Relaxed point defects in MgBeTe2 (I-42d)

Each is one defect in a periodic cell, named by the atoms that it adds and removes. Nearby atoms may have rearranged, and its site needn't be the most stable one. Unless it was free, the lattice is the bulk crystal's, which may come from another functional.

V in place of one Mg atom (Be12Mg11Te24V, charge +2, atomic moments summing to 1.1 μB), loosely relaxed in r2SCAN+rVV10:
48
Lattice="3.0645 -9.1936 -5.8421 3.0645 9.1936 -5.8421 9.1936 -3.0645 5.8421" pbc="T T T"
Mg 6.172 -3.049 -8.755
Mg 6.076 3.063 -8.767
Be 9.199 -0.107 -8.701
Te 4.584 -4.829 -7.33
Te 4.611 1.269 -7.285
Te 7.639 -1.276 -7.247
Be 6.127 -6.104 -5.923
Mg 9.166 3.052 -5.868
Mg 9.137 -3.111 -5.799
Be 6.105 -0.001 -5.799
Be 12.195 0.038 -5.771
Mg 3.065 3.056 -5.841
Be 6.156 6.089 -5.757
Te 4.807 -7.762 -4.494
Te 13.575 -4.508 -4.494
Te 7.319 -4.645 -4.358
Te 4.822 -1.536 -4.361
Te 10.974 -1.544 -4.389
Te 7.391 1.536 -4.382
Te 4.85 4.583 -4.367
Be 12.164 3.064 -2.969
Mg 9.185 -6.132 -2.949
Be 6.084 -3.07 -2.921
Be 12.245 -2.974 -2.879
Mg 3.068 0.044 -2.932
Mg 9.153 -0.008 -2.92
Be 6.133 3.052 -2.925
Mg 9.196 6.067 -2.918
Te 7.661 -7.945 -1.496
Te 4.544 -4.331 -1.478
Te 10.74 -4.337 -1.52
Te 7.646 -1.826 -1.479
Te 4.605 1.8 -1.452
Te 10.734 1.783 -1.478
Te 10.78 -10.492 -1.372
Te 1.466 -1.747 -1.368
Te 7.635 4.327 -1.44
Be 9.196 -3.069 -0.051
Be 9.189 3.033 -0.073
Mg 12.246 -6.102 -0.013
Mg 6.159 0.001 -0.01
Te 7.913 -4.593 1.405
Te 10.452 -1.555 1.431
Te 10.453 -7.626 1.467
Te 4.356 -1.536 1.479
Te 7.956 1.541 1.467
Be 9.278 0.022 2.858
V 9.182 -3.056 5.81

V in place of one Mg atom (Be12Mg11Te24V, charge +2, atomic moments summing to 1.2 μB), relaxed in HSE06:
48
Lattice="3.0645 -9.1936 -5.8421 3.0645 9.1936 -5.8421 9.1936 -3.0645 5.8421" pbc="T T T"
Mg 6.157 -3.059 -8.771
Mg 6.089 3.065 -8.777
Be 9.183 -0.047 -8.747
Te 4.601 -4.857 -7.33
Te 7.649 -1.258 -7.292
Te 4.595 1.254 -7.311
Be 6.104 -6.127 -5.88
Mg 9.173 3.052 -5.87
Mg 9.165 -3.086 -5.823
V 15.311 -3.065 -5.84
Be 6.108 -0.003 -5.812
Be 12.232 0.001 -5.809
Be 6.136 6.125 -5.804
Te 4.825 -7.728 -4.451
Te 7.332 -4.626 -4.389
Te 13.545 -4.539 -4.442
Te 4.848 -1.54 -4.391
Te 10.99 -1.537 -4.391
Te 7.359 1.545 -4.394
Te 4.886 4.581 -4.394
Mg 9.178 -6.143 -2.94
Be 6.098 -3.074 -2.91
Be 12.251 -3.032 -2.912
Mg 3.06 0.019 -2.922
Mg 9.174 -0.006 -2.93
Be 6.123 3.066 -2.888
Be 12.207 3.082 -2.913
Mg 9.195 6.098 -2.912
Te 7.661 -7.962 -1.49
Te 4.555 -4.317 -1.488
Te 10.711 -4.316 -1.512
Te 7.652 -1.823 -1.486
Te 4.588 1.808 -1.465
Te 10.711 1.803 -1.478
Te 10.785 -10.489 -1.398
Te 1.465 -1.763 -1.398
Te 7.667 4.31 -1.447
Mg 12.24 -6.123 -0.017
Be 9.188 -3.069 0.001
Mg 6.137 0.007 0.002
Mg 12.256 -0.005 0
Be 9.195 3.049 -0.012
Te 7.927 -4.601 1.422
Te 10.44 -1.535 1.44
Te 10.421 -7.627 1.455
Te 4.338 -1.536 1.466
Te 7.97 1.519 1.469
Be 9.229 -0.007 2.925

V in place of one Mg atom (Be12Mg11Te24V, charge +1, atomic moments summing to 1.9 μB), relaxed in HSE06:
48
Lattice="3.0645 -9.1936 -5.8421 3.0645 9.1936 -5.8421 9.1936 -3.0645 5.8421" pbc="T T T"
Mg 6.166 -3.053 -8.765
Be 9.188 -0.052 -8.751
Mg 6.089 3.067 -8.772
Te 4.597 -4.848 -7.323
Te 7.657 -1.259 -7.275
Te 4.601 1.262 -7.295
Be 6.121 -6.12 -5.895
Mg 9.181 3.056 -5.859
Mg 9.168 -3.092 -5.819
Be 6.118 0.003 -5.827
Be 12.228 0.007 -5.804
Mg 3.069 3.069 -5.844
Be 6.143 6.122 -5.798
Te 4.818 -7.725 -4.451
Te 7.339 -4.63 -4.369
Te 13.567 -4.534 -4.446
Te 4.855 -1.531 -4.373
Te 10.988 -1.534 -4.384
Te 7.382 1.536 -4.381
Te 4.877 4.595 -4.378
Mg 9.195 -6.126 -2.936
Be 6.105 -3.067 -2.922
Be 12.264 -3.017 -2.92
Mg 3.07 0.033 -2.93
Mg 9.172 -0.005 -2.924
Be 6.135 3.06 -2.921
Be 12.211 3.077 -2.937
Mg 9.197 6.093 -2.918
Te 7.667 -7.954 -1.489
Te 4.561 -4.317 -1.474
Te 10.741 -4.316 -1.496
Te 7.652 -1.819 -1.47
Te 4.604 1.811 -1.455
Te 10.728 1.8 -1.475
Te 10.784 -10.481 -1.408
Te 1.479 -1.76 -1.407
Te 7.657 4.316 -1.446
Mg 12.252 -6.113 -0.011
Be 9.199 -3.064 -0.032
Mg 6.154 0.007 -0.004
Be 9.208 3.049 -0.042
Te 7.932 -4.592 1.428
Te 10.452 -1.536 1.441
Te 10.438 -7.636 1.46
Te 4.344 -1.531 1.473
Te 7.967 1.542 1.47
Be 9.241 0.002 2.899
V 9.188 -3.062 5.825

V in place of one Mg atom (Be12Mg11Te24V, atomic moments summing to 2.6 μB), relaxed in HSE06:
48
Lattice="3.0645 -9.1936 -5.8421 3.0645 9.1936 -5.8421 9.1936 -3.0645 5.8421" pbc="T T T"
V 6.125 0.003 -11.51
Mg 6.116 -3.061 -8.807
Te 4.599 1.249 -7.35
Te 4.606 -4.849 -7.312
Te 7.649 -1.244 -7.342
Be 6.177 -6.073 -5.876
Mg 9.2 -3.049 -5.884
Be 6.114 -0.002 -5.867
Mg 3.066 -3.055 -5.841
Be 6.111 6.134 -5.843
Te 4.942 -7.61 -4.427
Te 7.406 -4.555 -4.391
Te 13.442 -4.648 -4.432
Te 4.856 -1.51 -4.377
Te 11.001 -1.53 -4.404
Te 7.381 1.53 -4.412
Te 4.864 4.582 -4.405
Be 6.147 -9.181 -2.937
Mg 3.084 -6.122 -2.947
Mg 9.193 -6.12 -2.935
Be 12.237 -3.08 -2.948
Be 6.123 -3.047 -2.932
Mg 3.029 -0.002 -2.883
Mg 9.178 -0.01 -2.947
Be 6.125 3.054 -2.949
Be 12.245 3.078 -2.901
Mg 9.225 6.131 -2.877
Te 7.68 -7.939 -1.464
Te 4.588 -4.303 -1.472
Te 10.721 -4.318 -1.463
Te 7.658 -1.804 -1.462
Te 4.606 1.812 -1.47
Te 10.709 1.788 -1.475
Te 7.65 4.302 -1.478
Te 10.792 -10.483 -1.395
Te 1.467 -1.768 -1.394
Be 9.217 -9.193 0.002
Mg 6.13 -6.121 -0.015
Be 9.188 -3.065 -0.001
Mg 6.109 -0.017 0.001
Mg 12.254 -0.021 -0.028
Be 9.141 2.997 -0.027
Te 10.451 -7.644 1.475
Te 7.931 -4.594 1.46
Te 4.325 -1.552 1.48
Te 10.452 -1.535 1.46
Te 7.913 1.491 1.474
Be 9.204 -0.017 2.939

V in place of one Mg atom (Be12Mg11Te24V, charge -1, atomic moments summing to 3 μB), loosely relaxed in HSE06:
48
Lattice="3.0645 -9.1936 -5.8421 3.0645 9.1936 -5.8421 9.1936 -3.0645 5.8421" pbc="T T T"
Mg 6.1 -2.999 -8.875
Te 7.652 -1.237 -7.355
Te 4.588 1.251 -7.351
Te 4.635 -4.832 -7.324
Be 6.159 -6.106 -5.852
Mg 9.201 -3.03 -5.891
Be 6.112 -0.004 -5.877
Be 6.146 6.079 -5.868
Mg 3.072 -3.065 -5.842
V 15.318 -3.063 -5.838
Te 4.925 -7.67 -4.471
Te 13.457 -4.581 -4.458
Te 7.412 -4.55 -4.406
Te 4.857 -1.504 -4.366
Te 10.997 -1.508 -4.406
Te 7.382 1.525 -4.402
Te 4.872 4.573 -4.393
Be 6.14 -9.167 -2.972
Mg 3.096 -6.201 -3.029
Be 12.235 -3.088 -2.966
Mg 9.187 -6.114 -2.928
Be 6.123 -3.063 -2.93
Mg 9.182 -0.009 -2.924
Be 6.123 3.049 -2.936
Be 12.29 3.058 -2.87
Mg 2.996 -0.029 -2.83
Te 7.643 -7.906 -1.464
Te 4.603 -4.365 -1.497
Te 4.609 1.801 -1.465
Te 7.653 4.317 -1.483
Te 10.745 -10.404 -1.383
Te 10.716 -4.312 -1.446
Te 1.525 -1.845 -1.377
Te 7.65 -1.81 -1.443
Te 10.708 1.797 -1.449
Be 9.19 -9.149 -0.023
Mg 6.138 -6.11 0.007
Be 9.184 -3.071 0.029
Mg 6.096 -0.027 0.033
Mg 12.25 -0.03 -0.008
Be 9.151 3.05 0.006
Te 10.449 -7.655 1.471
Te 7.943 -4.6 1.508
Te 4.326 -1.593 1.489
Te 10.434 -1.532 1.498
Te 7.914 1.511 1.465
Mg 6.2 -3.03 3.019
Be 9.174 0.014 2.969

V in place of one Mg atom (Be12Mg11Te24V, charge +3), relaxed in HSE06:
48
Lattice="3.0645 -9.1936 -5.8421 3.0645 9.1936 -5.8421 9.1936 -3.0645 5.8421" pbc="T T T"
Mg 6.223 -3.056 -8.744
Be 9.23 -0.173 -8.657
Mg 6.024 3.093 -8.75
Te 4.584 -4.825 -7.333
Te 4.624 1.265 -7.272
Te 7.643 -1.275 -7.221
Be 6.161 -6.047 -5.971
Mg 9.154 3.046 -5.875
Mg 9.134 -3.134 -5.777
Be 6.108 0.004 -5.78
Mg 3.083 3.064 -5.837
Be 12.16 0.049 -5.741
Be 6.211 6.074 -5.715
Te 13.662 -4.401 -4.553
Te 4.741 -7.857 -4.548
Te 10.98 -1.545 -4.393
Te 7.382 1.541 -4.374
Te 4.882 4.588 -4.368
Te 7.287 -4.664 -4.332
Te 4.832 -1.529 -4.35
Mg 9.201 -6.125 -2.95
Be 12.116 3.059 -3.007
Be 6.083 -3.055 -2.914
Be 12.232 -2.908 -2.852
Mg 9.149 -0.011 -2.926
Mg 3.09 0.088 -2.942
Be 6.149 3.051 -2.915
Mg 9.197 6.025 -2.927
Te 7.676 -7.963 -1.508
Te 4.532 -4.308 -1.49
Te 10.755 -4.311 -1.536
Te 7.648 -1.826 -1.48
Te 10.749 1.786 -1.485
Te 4.617 1.815 -1.436
Te 7.648 4.313 -1.422
Te 10.879 -10.531 -1.328
Te 1.369 -1.699 -1.318
Be 9.202 -3.061 -0.071
Be 9.191 2.987 -0.113
Mg 12.249 -6.073 -0.018
Mg 6.194 0.014 -0.013
Te 10.436 -7.609 1.444
Te 7.919 -4.588 1.373
Te 10.46 -1.558 1.41
Te 4.372 -1.523 1.48
Te 7.999 1.554 1.48
Be 9.337 0.025 2.831
V 9.194 -3.05 5.793

V in place of one Mg atom (Be12Mg11Te24V, charge -3, atomic moments summing to 3.1 μB), loosely relaxed in HSE06:
48
Lattice="3.0645 -9.1936 -5.8421 3.0645 9.1936 -5.8421 9.1936 -3.0645 5.8421" pbc="T T T"
V 6.118 0.004 -11.553
Mg 6.114 -2.932 -8.913
Te 4.66 -4.828 -7.337
Te 7.664 -1.235 -7.312
Te 4.584 1.236 -7.303
Be 6.186 -6.105 -5.863
Mg 3.09 -3.072 -5.863
Mg 9.206 -3.031 -5.87
Be 6.127 -0.008 -5.851
Te 4.991 -7.667 -4.445
Te 7.423 -4.557 -4.375
Te 13.401 -4.589 -4.42
Te 4.864 -1.51 -4.355
Te 11.004 -1.511 -4.374
Te 7.39 1.539 -4.391
Te 4.851 4.589 -4.398
Mg 3.067 -6.293 -3.091
Be 6.147 -9.18 -2.958
Be 6.11 3.072 -2.953
Mg 9.192 -6.123 -2.923
Be 6.113 -3.069 -2.927
Be 12.235 -3.093 -2.936
Mg 2.978 -0.027 -2.867
Mg 9.188 -0.002 -2.939
Te 7.673 -7.933 -1.452
Te 4.561 -4.376 -1.521
Te 4.615 1.8 -1.48
Te 10.7 1.811 -1.451
Te 7.643 4.326 -1.484
Te 10.783 -10.433 -1.397
Te 10.705 -4.318 -1.427
Te 1.489 -1.806 -1.393
Te 7.641 -1.801 -1.445
Be 9.234 -9.183 -0.015
Mg 6.124 -6.116 -0.039
Be 3.051 -3.091 -0.047
Be 9.17 -3.062 0.014
Mg 6.092 -0.017 0.029
Mg 12.242 -0.019 -0.029
Be 9.132 3.057 0.002
Te 10.469 -7.656 1.477
Te 7.926 -4.606 1.473
Te 4.33 -1.595 1.483
Te 10.431 -1.522 1.475
Te 7.903 1.517 1.48
Be 9.22 -6.113 2.951
Mg 6.215 -3.03 2.997
Be 9.182 0.002 2.958

V in place of one Mg atom (Be12Mg11Te24V, charge -2, atomic moments summing to 3.2 μB), relaxed in HSE06:
48
Lattice="3.0645 -9.1936 -5.8421 3.0645 9.1936 -5.8421 9.1936 -3.0645 5.8421" pbc="T T T"
V 6.117 -0.016 -11.626
Mg 6.114 -2.935 -8.909
Te 4.657 -4.826 -7.344
Te 7.663 -1.227 -7.331
Te 4.585 1.244 -7.32
Be 6.163 -6.12 -5.862
Mg 3.091 -3.069 -5.852
Mg 9.199 -3.027 -5.867
Be 6.124 -0.003 -5.857
Te 4.95 -7.692 -4.478
Te 7.413 -4.561 -4.396
Te 13.423 -4.566 -4.445
Te 4.862 -1.504 -4.356
Te 11.004 -1.502 -4.388
Te 7.391 1.537 -4.393
Te 4.862 4.584 -4.392
Mg 3.079 -6.271 -3.076
Be 6.141 -9.167 -2.974
Mg 9.188 -6.115 -2.92
Be 6.115 -3.074 -2.93
Be 12.239 -3.09 -2.948
Mg 9.187 0 -2.921
Be 6.117 3.062 -2.941
Mg 2.966 -0.021 -2.846
Te 7.659 -7.922 -1.459
Te 4.575 -4.381 -1.521
Te 4.61 1.793 -1.478
Te 7.645 4.332 -1.484
Te 10.78 -10.421 -1.378
Te 10.711 -4.313 -1.434
Te 1.504 -1.827 -1.382
Te 7.637 -1.804 -1.447
Te 10.708 1.813 -1.444
Be 9.223 -9.163 -0.024
Mg 6.129 -6.111 -0.024
Be 3.068 -3.107 -0.043
Be 9.167 -3.072 0.021
Mg 6.09 -0.025 0.042
Mg 12.246 -0.024 -0.006
Be 9.136 3.07 0.009
Te 10.464 -7.659 1.474
Te 7.936 -4.609 1.487
Te 4.33 -1.608 1.492
Te 10.419 -1.525 1.48
Te 7.907 1.52 1.472
Be 9.232 -6.12 2.962
Mg 6.235 -3.039 3.022
Be 9.172 0.007 2.97

Ti in place of one Mg atom (Be12Mg11Te24Ti, charge +2), loosely relaxed in r2SCAN+rVV10:
48
Lattice="3.0645 -9.1936 -5.8421 3.0645 9.1936 -5.8421 9.1936 -3.0645 5.8421" pbc="T T T"
Mg 6.197 -3.056 -8.76
Mg 6.063 3.079 -8.756
Be 9.209 -0.109 -8.708
Te 4.597 -4.819 -7.333
Te 7.65 -1.278 -7.252
Te 4.61 1.268 -7.287
Be 6.146 -6.073 -5.93
Mg 9.166 3.051 -5.856
Mg 9.154 -3.108 -5.806
Be 6.112 0 -5.806
Be 12.182 0.036 -5.777
Mg 3.075 3.061 -5.84
Be 6.188 6.09 -5.757
Te 4.813 -7.745 -4.463
Te 13.587 -4.508 -4.466
Te 7.329 -4.634 -4.356
Te 4.833 -1.533 -4.362
Te 10.965 -1.533 -4.388
Te 7.388 1.535 -4.375
Te 4.872 4.586 -4.375
Be 12.164 3.054 -2.971
Mg 9.196 -6.122 -2.945
Be 6.098 -3.06 -2.917
Be 12.24 -2.966 -2.889
Mg 9.158 -0.01 -2.923
Mg 3.087 0.058 -2.937
Be 6.142 3.055 -2.918
Mg 9.195 6.061 -2.925
Te 7.661 -7.936 -1.498
Te 4.558 -4.33 -1.481
Te 10.743 -4.324 -1.512
Te 7.652 -1.815 -1.471
Te 10.733 1.773 -1.478
Te 10.79 -10.473 -1.402
Te 1.468 -1.761 -1.395
Te 4.61 1.806 -1.445
Te 7.653 4.327 -1.437
Be 9.193 3.013 -0.078
Mg 12.249 -6.096 -0.014
Be 9.201 -3.063 -0.044
Mg 6.17 0.009 -0.01
Te 7.919 -4.594 1.408
Te 10.465 -1.546 1.434
Te 10.448 -7.627 1.452
Te 4.376 -1.531 1.477
Te 7.966 1.546 1.47
Be 9.286 0.026 2.863
Ti 9.192 -3.053 5.807

Ti in place of one Mg atom (Be12Mg11Te24Ti, atomic moments summing to 1.6 μB), loosely relaxed in r2SCAN+rVV10:
48
Lattice="3.0645 -9.1936 -5.8421 3.0645 9.1936 -5.8421 9.1936 -3.0645 5.8421" pbc="T T T"
Mg 6.132 -3.057 -8.78
Te 4.603 -4.849 -7.312
Te 7.659 -1.263 -7.307
Te 4.594 1.266 -7.308
Be 6.144 -6.109 -5.861
Mg 9.188 -3.063 -5.85
Be 6.124 -0.001 -5.847
Be 12.236 0.017 -5.837
Be 6.149 6.106 -5.835
Te 4.891 -7.644 -4.386
Te 7.396 -4.589 -4.382
Te 13.49 -4.61 -4.378
Te 4.859 -1.529 -4.381
Te 10.981 -1.528 -4.386
Te 7.396 1.531 -4.387
Te 4.863 4.588 -4.386
Be 6.139 -9.2 -2.92
Mg 3.061 -6.136 -2.934
Mg 9.192 -6.122 -2.93
Be 6.124 -3.064 -2.925
Be 12.24 -3.058 -2.917
Mg 3.061 0.001 -2.917
Mg 9.184 -0.004 -2.925
Be 6.129 3.058 -2.93
Be 12.248 3.055 -2.931
Mg 9.197 6.127 -2.912
Te 10.709 -10.421 -1.473
Te 7.659 -7.913 -1.469
Te 4.599 -4.342 -1.473
Te 10.718 -4.331 -1.458
Te 1.551 -1.832 -1.47
Te 7.656 -1.799 -1.46
Te 4.601 1.801 -1.464
Te 10.719 1.791 -1.469
Te 7.652 4.329 -1.466
Mg 6.125 -6.129 -0.002
Mg 12.258 -6.126 -0.002
Be 9.187 -3.064 0
Mg 6.125 -0.003 0
Mg 12.255 -0.004 -0.005
Be 9.178 3.049 -0.019
Te 10.46 -7.658 1.458
Te 7.92 -4.596 1.457
Te 4.34 -1.54 1.466
Te 10.458 -1.531 1.461
Te 7.918 1.533 1.455
Be 9.2 0.017 2.907
Ti 9.188 -3.064 5.832

Ti in place of one Mg atom (Be12Mg11Te24Ti, charge -2, atomic moments summing to 1.8 μB), loosely relaxed in r2SCAN+rVV10:
48
Lattice="3.0645 -9.1936 -5.8421 3.0645 9.1936 -5.8421 9.1936 -3.0645 5.8421" pbc="T T T"
Mg 6.081 -3.028 -8.824
Mg 6.118 3.036 -8.797
Te 4.614 -4.852 -7.311
Te 7.652 -1.265 -7.316
Te 4.586 1.252 -7.308
Be 6.177 -6.088 -5.864
Mg 9.208 -3.042 -5.866
Be 6.13 -0.005 -5.854
Be 6.095 6.119 -5.873
Mg 3.078 -3.067 -5.848
Ti 3.137 -9.136 -5.729
Te 7.432 -4.557 -4.373
Te 13.471 -4.6 -4.424
Te 4.86 -1.518 -4.371
Te 10.999 -1.525 -4.38
Te 7.397 1.536 -4.391
Te 4.832 4.589 -4.391
Te 4.976 -7.571 -4.327
Be 6.148 -9.202 -2.924
Mg 9.195 -6.129 -2.926
Be 6.126 -3.057 -2.926
Be 12.248 -3.102 -2.935
Mg 3.02 -0.019 -2.902
Mg 9.191 -0.007 -2.94
Be 6.111 3.067 -2.943
Te 10.738 -10.466 -1.468
Te 7.676 -7.931 -1.453
Te 4.582 -4.338 -1.474
Te 1.488 -1.817 -1.47
Te 4.605 1.79 -1.463
Te 10.705 1.797 -1.465
Te 7.642 4.331 -1.48
Te 10.717 -4.336 -1.439
Te 7.652 -1.791 -1.45
Be 9.224 -9.205 -0.025
Mg 6.125 -6.129 -0.033
Be 9.18 -3.069 0.002
Mg 6.107 -0.017 0.025
Mg 12.236 -0.015 -0.028
Be 9.159 3.061 -0.014
Te 7.915 -4.609 1.448
Te 10.471 -7.67 1.452
Te 4.319 -1.569 1.468
Te 10.448 -1.529 1.467
Te 7.9 1.524 1.462
Be 9.185 -6.138 2.906
Mg 6.173 -3.061 2.945
Be 9.17 -0.003 2.927

Ti in place of one Mg atom (Be12Mg11Te24Ti, charge -4, atomic moments summing to 2.2 μB), loosely relaxed in r2SCAN+rVV10:
48
Lattice="3.0645 -9.1936 -5.8421 3.0645 9.1936 -5.8421 9.1936 -3.0645 5.8421" pbc="T T T"
Ti 6.097 0.016 -11.496
Mg 6.137 -2.891 -8.96
Mg 6.071 2.789 -9.048
Te 4.699 -4.795 -7.347
Te 7.673 -1.24 -7.308
Te 4.571 1.239 -7.273
Be 6.232 -6.083 -5.876
Mg 3.101 -3.079 -5.872
Mg 9.218 -3.003 -5.864
Be 6.134 -0.02 -5.839
Te 5.069 -7.667 -4.458
Te 13.349 -4.594 -4.401
Te 7.463 -4.538 -4.373
Te 11.006 -1.496 -4.358
Te 7.41 1.542 -4.393
Te 4.848 4.583 -4.4
Te 4.852 -1.513 -4.348
Be 6.178 -9.202 -2.961
Be 6.107 3.068 -2.964
Mg 9.201 -6.121 -2.916
Be 6.101 -3.087 -2.928
Be 12.21 -3.084 -2.905
Mg 2.97 -0.019 -2.87
Mg 9.182 -0.006 -2.934
Be 12.275 3.077 -2.884
Te 4.525 -4.432 -1.563
Te 4.628 1.784 -1.491
Te 7.625 4.34 -1.484
Te 10.789 -10.41 -1.404
Te 7.683 -7.917 -1.447
Te 10.695 -4.33 -1.393
Te 1.488 -1.792 -1.397
Te 7.633 -1.801 -1.443
Te 10.691 1.803 -1.44
Mg 6.118 -6.107 -0.051
Be 3.057 -3.111 -0.066
Be 9.243 -9.164 0
Be 9.155 -3.059 0.028
Mg 6.078 -0.028 0.027
Mg 12.237 -0.017 -0.02
Be 9.104 3.05 -0.015
Te 10.479 -7.628 1.475
Te 7.901 -4.605 1.484
Te 4.356 -1.63 1.486
Te 10.427 -1.507 1.484
Te 7.875 1.513 1.467
Mg 6.228 -3.04 3.036
Be 9.191 0.043 2.957

Ti in place of one Mg atom (Be12Mg11Te24Ti, charge -3, atomic moments summing to 1.9 μB), loosely relaxed in r2SCAN+rVV10:
48
Lattice="3.0645 -9.1936 -5.8421 3.0645 9.1936 -5.8421 9.1936 -3.0645 5.8421" pbc="T T T"
Mg 5.346 2.038 -9.712
Mg 6.129 -2.952 -8.836
Te 4.648 -4.806 -7.305
Te 7.671 -1.212 -7.296
Te 4.541 1.242 -7.156
Ti 3.095 -9.131 -5.753
Be 6.2 -6.094 -5.827
Mg 3.107 -3.063 -5.774
Mg 9.211 -2.975 -5.818
Be 6.151 0.012 -5.789
Mg 3.051 3.089 -5.787
Te 5.036 -7.6 -4.358
Te 7.447 -4.52 -4.362
Te 13.463 -4.547 -4.355
Te 7.435 1.577 -4.361
Te 4.871 4.634 -4.371
Te 4.897 -1.508 -4.312
Te 11.012 -1.478 -4.314
Be 6.177 -9.15 -2.94
Mg 9.163 -6.104 -2.887
Mg 3.033 0.022 -2.894
Mg 9.192 0.025 -2.889
Be 6.143 3.108 -2.93
Be 6.1 -3.087 -2.842
Be 12.244 -3.084 -2.835
Te 4.512 -4.403 -1.571
Te 4.641 1.829 -1.466
Te 7.663 4.401 -1.454
Te 10.742 -10.386 -1.416
Te 7.668 -7.899 -1.411
Te 10.693 -4.354 -1.375
Te 1.545 -1.787 -1.425
Te 7.661 -1.779 -1.409
Te 10.716 1.836 -1.411
Mg 6.077 -6.044 -0.077
Be 3.128 -3.099 -0.061
Be 9.242 -9.116 0.046
Be 9.167 3.121 0.032
Be 9.169 -3.057 0.063
Mg 6.122 0.018 0.059
Te 10.499 -7.618 1.54
Te 7.901 -4.602 1.495
Te 4.341 -1.546 1.477
Te 10.431 -1.494 1.511
Te 7.902 1.585 1.494
Mg 6.195 -2.99 2.946
Be 9.208 -6.091 2.959
Be 9.163 0.036 2.953

Ti in place of one Mg atom (Be12Mg11Te24Ti, charge -1, atomic moments summing to 2 μB), loosely relaxed in r2SCAN+rVV10:
48
Lattice="3.0645 -9.1936 -5.8421 3.0645 9.1936 -5.8421 9.1936 -3.0645 5.8421" pbc="T T T"
Mg 6.086 -3.035 -8.813
Te 4.612 -4.848 -7.316
Te 7.65 -1.267 -7.319
Te 4.589 1.261 -7.318
Be 6.16 -6.097 -5.859
Mg 9.207 -3.048 -5.854
Be 6.123 -0.001 -5.853
Ti 3.103 -9.155 -5.788
Mg 3.071 -3.067 -5.845
Te 4.949 -7.599 -4.361
Te 7.42 -4.565 -4.378
Te 13.472 -4.604 -4.429
Te 4.852 -1.516 -4.376
Te 10.999 -1.521 -4.392
Te 7.397 1.535 -4.39
Te 4.846 4.587 -4.393
Mg 3.06 -6.149 -2.96
Be 6.143 -9.2 -2.929
Mg 9.199 -6.124 -2.922
Be 6.123 -3.057 -2.925
Be 12.25 -3.093 -2.937
Mg 3.02 -0.017 -2.88
Mg 9.196 -0.004 -2.926
Be 6.12 3.066 -2.931
Be 12.258 3.053 -2.928
Te 10.717 -10.434 -1.478
Te 7.662 -7.912 -1.466
Te 4.595 -4.349 -1.48
Te 1.51 -1.844 -1.462
Te 7.656 -1.795 -1.455
Te 4.606 1.792 -1.462
Te 10.711 1.797 -1.465
Te 7.646 4.332 -1.473
Te 10.717 -4.327 -1.447
Be 9.207 -9.184 -0.031
Mg 6.134 -6.121 -0.009
Be 3.057 -3.083 -0.024
Be 9.182 -3.069 0.009
Mg 6.107 -0.025 0.026
Mg 12.243 -0.011 -0.015
Be 9.16 3.055 -0.01
Te 10.464 -7.665 1.448
Te 7.892 1.518 1.448
Te 7.924 -4.605 1.458
Te 4.333 -1.578 1.477
Te 10.451 -1.527 1.47
Be 9.17 0.012 2.926
Mg 6.188 -3.066 2.971

Ti in place of one Mg atom (Be12Mg11Te24Ti, charge +1, atomic moments summing to 0.9 μB), loosely relaxed in r2SCAN+rVV10:
48
Lattice="3.0645 -9.1936 -5.8421 3.0645 9.1936 -5.8421 9.1936 -3.0645 5.8421" pbc="T T T"
Mg 6.163 -3.055 -8.775
Mg 6.101 3.066 -8.768
Be 9.199 -0.05 -8.743
Te 4.601 -4.834 -7.327
Te 7.652 -1.264 -7.288
Te 4.601 1.263 -7.304
Be 6.151 -6.092 -5.898
Mg 9.172 -3.082 -5.832
Be 6.117 0 -5.827
Be 12.207 0.036 -5.801
Mg 3.066 3.06 -5.846
Mg 9.182 3.06 -5.847
Be 6.165 6.094 -5.793
Te 4.861 -7.67 -4.441
Te 7.367 -4.604 -4.372
Te 13.532 -4.582 -4.443
Te 4.843 -1.529 -4.37
Te 10.971 -1.528 -4.385
Te 7.391 1.533 -4.383
Te 4.866 4.582 -4.379
Mg 9.192 -6.123 -2.94
Be 6.11 -3.063 -2.921
Be 12.248 -3.017 -2.917
Mg 3.07 0.027 -2.921
Mg 9.167 -0.007 -2.922
Be 6.133 3.053 -2.925
Be 12.211 3.061 -2.943
Mg 9.204 6.097 -2.91
Te 7.654 -7.921 -1.486
Te 4.581 -4.34 -1.474
Te 10.736 -4.327 -1.491
Te 7.651 -1.809 -1.464
Te 4.61 1.799 -1.455
Te 10.724 1.785 -1.474
Te 7.65 4.325 -1.458
Te 10.738 -10.432 -1.417
Te 1.523 -1.804 -1.411
Mg 12.255 -6.112 -0.01
Be 9.196 -3.065 -0.026
Mg 6.143 -0.003 -0.001
Be 9.178 3.029 -0.048
Te 7.926 -4.591 1.438
Te 10.461 -1.543 1.449
Te 10.457 -7.638 1.463
Te 4.356 -1.54 1.482
Te 7.936 1.53 1.465
Be 9.242 0.015 2.887
Ti 9.191 -3.052 5.82
